Relaxed crystal structures

Ta7B4C4 (Immm), relaxed in r2SCAN:
{"group": "Immm", "cell": {"a": 3.138, "b": 3.208, "c": 32.085}, "sites": [["Ta", "2a", 0, 0, 0], ["Ta", "4j", 0.5, 0, 0.0816], ["Ta", "4j", 0.5, 0, 0.2141], ["Ta", "4j", 0.5, 0, 0.3537], ["B", "4i", 0, 0, 0.4716], ["B", "4j", 0.5, 0, 0.4417], ["C", "4j", 0.5, 0, 0.1476], ["C", "4j", 0.5, 0, 0.2848]]}

TiTa3B4 (Cm), relaxed in r2SCAN:
{"group": "Cm", "cell": {"a": 6.534, "b": 6.246, "c": 4.629, "beta": 110.66}, "sites": [["Ti", "2a", 0, 0, 0], ["Ta", "2a", 0.5001, 0, 0.003], ["Ta", "4b", 0.8547, 0.2495, 0.42], ["B", "2a", 0.1469, 0, 0.5954], ["B", "2a", 0.6501, 0, 0.5951], ["B", "4b", 0.7074, 0.2503, 0.8309]]}
